Relaxed structures from a DFT study of these cases:
- MoO2Cl2 adsorbed on a full inhibitor layer of acetylacetone (enol) (bound by Hacac + OH* → C5H7O2* + H2O; 4.1 per nm²) on amorphous MoO3 with 4.1 OH per nm² (a model of molybdenum's native oxide)
- the reaction [C5H7O2]* + MoO2Cl2 → Cl* + [C5H7O2]MoO2Cl* at a full inhibitor layer of acetylacetone (enol) (bound by Hacac + OH* → C5H7O2* + H2O; 4.1 per nm²) on amorphous MoO3 with 4.1 OH per nm² (a model of molybdenum's native oxide)
- MoO2Cl2 adsorbed on a full inhibitor layer of acetylacetone (enol) (bound by Hacac + OH* → C5H7O2* + H2O; 4.1 per nm²), less one molecule per cell, on amorphous MoO3 with 4.1 OH per nm² (a model of molybdenum's native oxide)
- the reaction O-H* + MoO2Cl2 → O-MoO2Cl* + HCl at a full inhibitor layer of acetylacetone (enol) (bound by Hacac + OH* → C5H7O2* + H2O; 4.1 per nm²), less one molecule per cell, on amorphous MoO3 with 4.1 OH per nm² (a model of molybdenum's native oxide)
- the reaction [C5H7O2]* + MoO2Cl2 → Cl* + [C5H7O2]MoO2Cl* at a full inhibitor layer of acetylacetone (enol) (bound by Hacac + OH* → C5H7O2* + H2O; 4.1 per nm²), less one molecule per cell, on amorphous MoO3 with 4.1 OH per nm² (a model of molybdenum's native oxide)

They can include metastable forms and reference structures, such as a clean host or a free molecule. Learned potentials proposed many of the starting structures, and made any amorphous part.

A slab (C25Cl2H36Mo25O82), relaxed in r2SCAN+rVV10 with the first 43 atoms held:
170
Lattice="13 0 0 -6.5 11.2583 0 0 0 32.5" pbc="T T F"
O -2.151 4.494 6
O -0.95 9.185 7.229
O 8.567 1.091 7.396
Mo -2.117 4.834 7.626
O -1.539 6.527 7.747
O 6.435 5.624 7.984
O 9.152 5.327 8.115
O -0.499 4.087 8.322
O 10.257 3.019 8.43
O 5.813 8.746 8.506
O 2.169 2.164 8.592
O 3.189 4.625 8.637
Mo -1.074 8.255 8.609
O 0.763 7.199 8.722
Mo 8.963 1.84 8.828
O 2.924 8.847 8.979
O 7.749 3.328 9.081
Mo 7.602 5.463 9.164
O -2.623 8.65 9.317
O 4.824 2.537 9.488
Mo 2.947 3.269 9.6
O 0.022 9.267 9.84
O 9.829 0.616 9.915
O -0.38 1.605 9.937
O 7.693 7.056 9.885
Mo 1.635 8.255 9.87
Mo -0.291 3.282 9.985
O -5.095 9.765 10.029
O 7.378 1.193 10.089
Mo 6.277 8.704 10.109
O -2.503 11.09 10.23
Mo 6.331 2.698 10.397
O 1.331 3.843 10.587
O 6.424 4.612 10.554
O -1.199 6.78 10.633
O 5.244 7.024 10.683
O 5.21 9.742 10.908
Mo -3.538 9.984 10.949
O 9.081 5.018 10.977
O -1.529 3.874 11.064
O 2.178 7.141 11.236
O 3.85 4.557 11.278
O 2.118 9.838 11.312
O 3.051 2.072 11.455
Mo 9.031 0.248 11.621
O 9.144 2.434 11.662
Mo 4.903 5.766 11.921
O 5.963 2.43 12.049
O -2.691 8.611 12.027
Mo 9.677 4.041 12.258
Mo -1.526 7.198 12.263
O -4.111 10.9 12.349
O 7.306 8.38 12.534
O 10.32 0.194 12.687
O 7.54 0.546 12.826
O 0.098 7.709 12.789
O 0.769 1.957 12.877
O -2.144 5.66 12.887
Mo 2.767 1.656 13.104
O 6.108 5.177 13.068
O 3.894 6.686 13.118
Mo 1.979 7.057 13.222
O 11.16 3.068 13.491
O 4.483 0.797 13.576
O 8.575 4.264 13.593
O 1.462 5.572 13.843
Mo 6.246 1.161 13.948
O 3.117 3.064 13.953
Mo -0.478 2.226 14.157
Mo 7.277 8.258 14.261
O 2.098 8.21 14.459
O 6.469 2.804 14.615
O -1.881 7.563 14.67
O 1.865 0.703 14.842
O 7.587 6.559 14.771
O 5.742 8.724 14.79
O 11.731 0.719 15.013
Mo 6.955 4.703 15.024
O 6.565 0.201 15.295
O -4.494 9.298 15.252
O 0.182 3.175 15.369
O -2.048 5.054 15.693
O 5.483 5.073 15.785
Mo -1.74 6.649 16.137
O -2.459 10.968 16.114
Mo -4.122 10.893 16.166
O 7.976 4.34 16.33
H 2.4 5.318 16.31
O 0.214 6.428 16.251
H 3.193 6.902 16.285
Mo 11.726 0.116 16.748
H 5.901 1.679 16.829
C 2.496 6.267 16.836
C 1.172 6.952 16.947
O -3.535 7.056 16.892
O 6.731 10.538 16.976
H 4.662 2.954 17.056
O 3.924 10.362 17.057
O 2.051 1.394 17.244
O -1.269 8.423 17.3
H 6.841 6.534 17.449
H 7.281 8.239 17.507
C 5.284 2.211 17.551
C 1.021 8.074 17.736
H 2.916 6.121 17.835
C -0.178 8.798 17.82
H 0.137 10.874 17.801
O 11.719 1.581 17.868
H 4.647 1.453 18.02
C 8.855 6.885 18.014
C 7.415 7.28 18.007
H 0.735 3.441 18.09
O -4 10.172 18.11
O -1.444 5.884 18.217
H 1.898 8.465 18.231
H 10.976 2.071 18.279
C 1.836 1.67 18.472
H 2.417 3.703 18.493
C -0.18 10.118 18.525
C 6.133 2.813 18.595
C 1.539 3.105 18.75
H 5.011 4.589 18.794
H -1.189 10.366 18.857
O 7.135 2.069 18.987
H 7.014 7.343 19.016
O 9.725 3.015 19.143
C 5.853 4.03 19.177
C -2.224 5.896 19.199
C -3.551 6.373 19.152
C -4.287 10.645 19.263
H 0.521 10.134 19.36
C 1.892 0.722 19.493
H 1.273 3.274 19.791
O 3.466 9.174 19.78
H 8.851 6.298 20.047
O 9.252 0.559 20.209
Mo 8.645 2.222 20.181
H -3.496 8.923 20.237
H -1.241 4.388 20.332
C 6.571 4.535 20.268
H 5.352 6.31 20.416
H -5.237 9.146 20.404
C -4.275 9.669 20.393
H 1.663 1.029 20.503
C -1.677 5.374 20.498
O 7.626 3.993 20.737
H -0.875 6.039 20.829
C 6.07 5.737 20.998
Mo 3.541 10.117 21.168
H -2.441 5.304 21.27
H 6.898 6.374 21.31
Cl 11.818 0.417 21.402
H -4.158 10.169 21.352
O 7.204 1.507 21.662
O 9.62 2.744 21.82
H 5.573 5.398 21.912
O 2.085 9.977 22.023
Cl 4.805 8.701 22.514
C 7.341 1.297 22.894
H 5.31 0.708 23.115
C 9.506 2.457 23.083
H 0.01 10.707 23.409
H -1.437 2.49 23.544
C 6.275 0.504 23.575
C 8.457 1.758 23.634
H -2.249 4.034 23.758
C 10.645 2.957 23.905
H 6.241 0.689 24.647
H 8.485 1.559 24.696
H 10.51 2.738 24.961

A slab (C25Cl2H36Mo25O82), relaxed in r2SCAN+rVV10 with the first 43 atoms held:
170
Lattice="13 0 0 -6.5 11.2583 0 0 0 32.5" pbc="T T F"
O -2.151 4.494 6
O -0.95 9.185 7.229
O 8.567 1.091 7.396
Mo -2.117 4.834 7.626
O -1.539 6.527 7.747
O 6.435 5.624 7.984
O 9.152 5.327 8.115
O -0.499 4.087 8.322
O 10.257 3.019 8.43
O 5.813 8.746 8.506
O 2.169 2.164 8.592
O 3.189 4.625 8.637
Mo -1.074 8.255 8.609
O 0.763 7.199 8.722
Mo 8.963 1.84 8.828
O 2.924 8.847 8.979
O 7.749 3.328 9.081
Mo 7.602 5.463 9.164
O -2.623 8.65 9.317
O 4.824 2.537 9.488
Mo 2.947 3.269 9.6
O 0.022 9.267 9.84
O 9.829 0.616 9.915
O -0.38 1.605 9.937
O 7.693 7.056 9.885
Mo 1.635 8.255 9.87
Mo -0.291 3.282 9.985
O -5.095 9.765 10.029
O 7.378 1.193 10.089
Mo 6.277 8.704 10.109
O -2.503 11.09 10.23
Mo 6.331 2.698 10.397
O 1.331 3.843 10.587
O 6.424 4.612 10.554
O -1.199 6.78 10.633
O 5.244 7.024 10.683
O 5.21 9.742 10.908
Mo -3.538 9.984 10.949
O 9.081 5.018 10.977
O -1.529 3.874 11.064
O 2.178 7.141 11.236
O 3.85 4.557 11.278
O 2.118 9.838 11.312
O 3.031 2.075 11.47
Mo 9.012 0.253 11.616
O 9.108 2.443 11.679
Mo 4.897 5.771 11.916
O -2.687 8.605 12.028
O 5.963 2.441 12.051
Mo 9.666 4.046 12.269
Mo -1.522 7.191 12.266
O -4.106 10.894 12.352
O 7.379 8.361 12.478
O 10.305 0.201 12.675
O 7.518 0.537 12.821
O 0.106 7.71 12.786
O -2.127 5.647 12.883
O 0.758 1.917 12.959
Mo 2.742 1.665 13.122
O 6.121 5.192 13.055
O 3.898 6.69 13.118
Mo 1.966 7.043 13.222
O 11.104 3.009 13.507
O 4.493 0.82 13.588
O 8.567 4.337 13.591
O 1.461 5.543 13.814
Mo 6.247 1.186 13.954
O 3.106 3.07 13.969
Mo -0.568 2.117 14.194
Mo 7.353 8.369 14.202
O 2.102 8.164 14.485
O 6.486 2.841 14.612
O -1.846 7.526 14.678
O 5.914 9.186 14.714
O 1.971 0.626 14.846
O 7.388 6.696 14.797
O 11.746 0.525 14.903
Mo 6.889 4.738 14.996
O -4.272 9.228 15.115
O 6.59 0.251 15.31
O 0.046 3.003 15.476
O -2.043 5.018 15.684
O 5.419 5.067 15.775
H 2.453 5.35 16.127
Mo -1.724 6.605 16.145
O -2.359 10.967 16.144
Mo -4.018 10.815 16.156
O 7.961 4.493 16.284
O 0.233 6.354 16.257
Mo 5.332 10.661 16.406
H 3.29 6.878 16.49
O 4.189 9.475 16.748
H 5.486 1.897 16.768
C 2.516 6.185 16.822
C 1.202 6.893 16.924
O -3.513 7.019 16.912
O 6.961 10.241 16.896
O 1.95 1.239 17.246
H 4.455 3.308 17.172
O -1.225 8.371 17.294
H 6.879 6.48 17.539
H 7.31 8.191 17.537
C 5.005 2.458 17.569
H 0.02 10.854 17.606
O 11.426 0.698 17.664
C 1.074 8.04 17.68
H 2.805 5.822 17.814
C -0.122 8.772 17.77
C 8.896 6.861 18.047
H 4.318 1.76 18.058
C 7.456 7.248 18.061
H 1.967 8.45 18.131
O -3.796 10.093 18.107
H 10.58 0.658 18.176
H 1.722 3.588 18.16
O -1.423 5.824 18.217
H 0.147 2.877 18.367
C -0.108 10.12 18.407
C 1.733 1.489 18.483
C 6.009 2.847 18.58
C 1.175 2.847 18.745
H 5.339 4.848 18.799
O 6.837 1.911 18.909
H -1.061 10.331 18.892
O 9.15 3.352 18.974
H 7.084 7.339 19.08
H 0.715 10.233 19.109
O 9.291 0.654 19.226
C 5.994 4.091 19.208
C -2.196 5.83 19.204
C -3.503 6.356 19.181
C -3.995 10.564 19.271
C 2.007 0.59 19.509
H 1.195 3.106 19.803
Mo 8.561 2.066 19.87
H 8.898 6.277 20.077
H -2.842 9.007 20.149
H -1.338 4.203 20.252
C -3.672 9.659 20.416
H 1.873 0.909 20.533
C 6.546 4.299 20.467
C -1.668 5.22 20.472
H 11.381 0.179 20.638
H 5.826 6.308 20.563
H -4.535 9.017 20.614
H -0.732 1.68 20.748
H -0.792 5.784 20.801
O 7.289 3.421 21.073
C 6.187 5.528 21.23
C 11.764 0.919 21.347
H -2.41 5.192 21.268
H -3.445 10.229 21.316
O 9.839 2.292 21.385
Cl 7.38 0.457 21.663
Cl 4.516 2.094 21.798
H 7.036 5.874 21.818
H 5.394 5.284 21.941
H 12.469 0.438 22.021
C 10.612 1.526 22.07
Mo 6.397 2.313 23.161
C 10.385 1.266 23.419
O 8.366 2.441 23.598
O 6.105 3.878 23.72
H 11.103 0.647 23.939
C 9.242 1.663 24.116
O 5.965 1.292 24.425
H 8.126 0.522 25.499
C 8.995 1.185 25.507
H 9.85 0.656 25.918
H 8.732 2.033 26.142
